Relaxed structures from a DFT study of B on Si's site next to interstitial Na in Si (Fd-3m)

They can include metastable forms, forms that only their symmetry keeps from distorting, and reference structures, such as a clean host or a free molecule. Many lattices were held, and may come from another functional. Learned potentials proposed many of the starting structures, and made any amorphous part.

A supercell with the defect (1 B, 1 Na and 63 Si atoms), relaxed in r2SCAN:
65
Lattice="10.8884 0 0 0 0 10.8885 0 -10.8885 0" pbc="T T T"
Si 0.661 -10.219 0.687
Si 6.12 -10.213 0.682
Si 3.406 -7.465 0.706
Si 8.842 -7.491 0.675
Si 0.68 -4.764 0.684
Si 6.114 -4.783 0.687
Si 3.386 -2.058 0.692
Si 8.868 -2.038 0.706
Si 10.207 -8.843 2.037
Si 7.49 -6.126 2.037
Si 4.76 -3.419 2.042
Si 2.026 -0.685 2.042
Si 4.756 -8.867 2.053
Si 2.044 -6.093 2.071
Si 10.239 -3.4 2.071
Si 7.466 -0.688 2.053
Si 3.39 -10.244 3.418
Si 8.853 -10.216 3.384
Si 0.681 -7.485 3.403
Si 6.116 -7.48 3.384
Si 8.848 -4.763 3.403
Si 6.089 -2.054 3.418
Si 3.389 -4.718 3.454
Si 0.726 -2.056 3.454
Si 7.536 -8.797 4.712
Si 4.762 -6.124 4.749
Si 10.209 -0.682 4.749
Si 2.037 -8.856 4.758
Si 10.239 -6.094 4.761
Si 7.477 -3.407 4.758
Si 4.615 -0.83 4.806
Si 2.185 -3.259 4.899
Si 6.163 -10.169 5.998
Si 0.691 -10.238 6.117
Si 3.39 -7.478 6.113
Si 8.871 -7.461 6.128
Si 6.094 -4.753 6.117
Si 0.728 -4.716 6.105
B 3.371 -2.073 6.115
Si 8.855 -2.054 6.113
Si 4.626 -3.367 7.347
Si 2.078 -0.818 7.347
Si 10.221 -8.861 7.48
Si 4.757 -8.822 7.472
Si 2.032 -6.118 7.478
Si 7.471 -6.112 7.48
Si 10.215 -3.412 7.478
Na 4.738 -0.706 7.461
Si 7.511 -0.687 7.473
Si 8.847 -10.209 8.843
Si 0.667 -7.476 8.838
Si 6.124 -7.486 8.843
Si 3.399 -4.752 8.821
Si 8.856 -4.777 8.838
Si 0.692 -2.046 8.821
Si 3.284 -10.173 8.885
Si 6.16 -2.16 8.885
Si 7.481 -8.852 10.202
Si 4.76 -6.118 10.189
Si 10.207 -6.126 10.207
Si 2.037 -3.407 10.196
Si 4.751 -0.694 10.236
Si 10.215 -0.685 10.188
Si 1.992 -8.8 10.253
Si 7.533 -3.452 10.253

A supercell with the defect (1 B, 1 Na and 63 Si atoms), relaxed in HSE06:
65
Lattice="10.8884 0 0 0 0 10.8885 0 -10.8885 0" pbc="T T T"
Si 0.661 -10.219 0.687
Si 6.12 -10.213 0.682
Si 3.406 -7.464 0.707
Si 8.842 -7.491 0.675
Si 0.68 -4.764 0.684
Si 6.114 -4.783 0.687
Si 3.386 -2.058 0.692
Si 8.868 -2.038 0.706
Si 10.207 -8.842 2.037
Si 7.49 -6.126 2.037
Si 4.76 -3.418 2.042
Si 2.026 -0.684 2.042
Si 4.757 -8.867 2.052
Si 2.044 -6.093 2.071
Si 10.24 -3.4 2.071
Si 7.466 -0.688 2.052
Si 3.391 -10.244 3.418
Si 8.852 -10.217 3.385
Si 0.681 -7.485 3.403
Si 6.116 -7.481 3.385
Si 8.848 -4.764 3.403
Si 6.089 -2.054 3.418
Si 3.388 -4.717 3.455
Si 0.727 -2.056 3.454
Si 7.536 -8.797 4.712
Si 4.763 -6.123 4.749
Si 10.21 -0.682 4.749
Si 2.037 -8.855 4.758
Si 10.239 -6.094 4.762
Si 7.477 -3.407 4.758
Si 4.614 -0.831 4.806
Si 2.187 -3.258 4.901
Si 6.162 -10.171 5.998
Si 0.691 -10.239 6.117
Si 3.389 -7.478 6.113
Si 8.871 -7.462 6.129
Si 6.094 -4.753 6.117
Si 0.728 -4.716 6.105
B 3.371 -2.073 6.116
Si 8.855 -2.055 6.113
Si 4.625 -3.365 7.345
Si 2.079 -0.82 7.345
Si 10.221 -8.862 7.48
Si 4.757 -8.822 7.472
Si 2.032 -6.117 7.478
Si 7.471 -6.112 7.48
Si 10.215 -3.412 7.478
Na 4.737 -0.707 7.46
Si 7.511 -0.687 7.472
Si 8.846 -10.21 8.843
Si 0.667 -7.477 8.838
Si 6.123 -7.487 8.843
Si 3.398 -4.752 8.821
Si 8.856 -4.777 8.838
Si 0.692 -2.046 8.821
Si 3.284 -10.174 8.884
Si 6.159 -2.161 8.884
Si 7.481 -8.852 10.202
Si 4.76 -6.118 10.188
Si 10.208 -6.126 10.207
Si 2.037 -3.407 10.196
Si 4.751 -0.693 10.235
Si 10.215 -0.684 10.188
Si 1.993 -8.8 10.253
Si 7.533 -3.452 10.253

A supercell with the defect (1 B, 1 Na and 63 Si atoms), relaxed in PBEsol:
65
Lattice="10.8884 0 0 0 0 10.8885 0 -10.8885 0" pbc="T T T"
Si 0.658 -10.223 0.686
Si 6.118 -10.215 0.679
Si 3.408 -7.462 0.71
Si 8.842 -7.491 0.675
Si 0.68 -4.764 0.682
Si 6.11 -4.787 0.686
Si 3.385 -2.059 0.694
Si 8.871 -2.036 0.711
Si 10.207 -8.844 2.036
Si 7.49 -6.126 2.036
Si 4.759 -3.421 2.043
Si 2.024 -0.685 2.043
Si 4.756 -8.871 2.054
Si 2.043 -6.09 2.074
Si 10.243 -3.401 2.073
Si 7.461 -0.688 2.054
Si 3.389 -10.246 3.421
Si 8.852 -10.217 3.383
Si 0.681 -7.486 3.402
Si 6.116 -7.481 3.383
Si 8.847 -4.763 3.402
Si 6.086 -2.055 3.421
Si 3.386 -4.713 3.458
Si 0.731 -2.058 3.458
Si 7.545 -8.788 4.709
Si 4.761 -6.125 4.747
Si 10.208 -0.684 4.748
Si 2.037 -8.856 4.759
Si 10.241 -6.091 4.759
Si 7.477 -3.407 4.759
Si 4.605 -0.839 4.812
Si 2.197 -3.247 4.908
Si 6.165 -10.168 5.985
Si 0.692 -10.242 6.117
Si 3.389 -7.478 6.115
Si 8.876 -7.456 6.133
Si 6.09 -4.752 6.116
Si 0.733 -4.712 6.098
B 3.376 -2.068 6.123
Si 8.855 -2.055 6.115
Si 4.62 -3.359 7.338
Si 2.086 -0.825 7.339
Si 10.223 -8.865 7.481
Si 4.757 -8.826 7.47
Si 2.031 -6.115 7.476
Si 7.468 -6.11 7.481
Si 10.218 -3.413 7.476
Na 4.744 -0.7 7.465
Si 7.507 -0.688 7.471
Si 8.843 -10.209 8.841
Si 0.668 -7.476 8.837
Si 6.123 -7.489 8.841
Si 8.857 -4.777 8.837
Si 3.4 -4.749 8.818
Si 0.695 -2.044 8.818
Si 3.275 -10.172 8.886
Si 6.16 -2.17 8.886
Si 7.48 -8.852 10.203
Si 4.758 -6.12 10.184
Si 10.206 -6.126 10.206
Si 2.037 -3.407 10.196
Si 4.749 -0.696 10.233
Si 10.213 -0.686 10.184
Si 1.988 -8.795 10.26
Si 7.538 -3.457 10.261

A supercell with the defect (1 B, 1 Na and 63 Si atoms), relaxed in RPBE:
65
Lattice="10.8884 0 0 0 0 10.8885 0 -10.8885 0" pbc="T T T"
Si 0.659 -10.222 0.687
Si 6.12 -10.214 0.681
Si 3.407 -7.463 0.709
Si 8.842 -7.491 0.674
Si 0.681 -4.763 0.682
Si 6.111 -4.785 0.687
Si 3.385 -2.059 0.693
Si 8.87 -2.037 0.709
Si 10.207 -8.843 2.036
Si 7.49 -6.126 2.037
Si 4.759 -3.42 2.043
Si 2.025 -0.686 2.043
Si 4.756 -8.869 2.053
Si 2.044 -6.091 2.072
Si 10.242 -3.4 2.072
Si 7.464 -0.689 2.053
Si 3.39 -10.244 3.418
Si 8.853 -10.217 3.383
Si 0.681 -7.485 3.402
Si 6.115 -7.48 3.383
Si 8.848 -4.763 3.402
Si 6.088 -2.054 3.418
Si 3.387 -4.716 3.456
Si 0.728 -2.058 3.456
Si 7.543 -8.79 4.708
Si 4.762 -6.124 4.749
Si 10.209 -0.683 4.749
Si 2.037 -8.856 4.758
Si 10.24 -6.092 4.761
Si 7.477 -3.407 4.758
Si 4.61 -0.834 4.806
Si 2.19 -3.254 4.903
Si 6.166 -10.166 5.987
Si 0.691 -10.239 6.117
Si 3.389 -7.477 6.113
Si 8.874 -7.458 6.131
Si 6.094 -4.753 6.117
Si 0.731 -4.714 6.101
B 3.371 -2.073 6.117
Si 8.855 -2.055 6.113
Si 4.623 -3.366 7.342
Si 2.078 -0.821 7.343
Si 10.221 -8.863 7.48
Si 4.756 -8.823 7.471
Si 2.031 -6.116 7.477
Si 7.47 -6.112 7.481
Si 10.217 -3.413 7.477
Na 4.742 -0.702 7.463
Si 7.51 -0.688 7.471
Si 8.845 -10.209 8.842
Si 0.667 -7.476 8.837
Si 6.123 -7.488 8.842
Si 3.4 -4.752 8.82
Si 8.857 -4.777 8.837
Si 0.693 -2.045 8.82
Si 3.275 -10.17 8.889
Si 6.162 -2.17 8.888
Si 7.48 -8.852 10.202
Si 4.759 -6.119 10.186
Si 10.207 -6.126 10.207
Si 2.038 -3.407 10.196
Si 4.75 -0.695 10.236
Si 10.213 -0.686 10.186
Si 1.987 -8.795 10.26
Si 7.538 -3.457 10.26
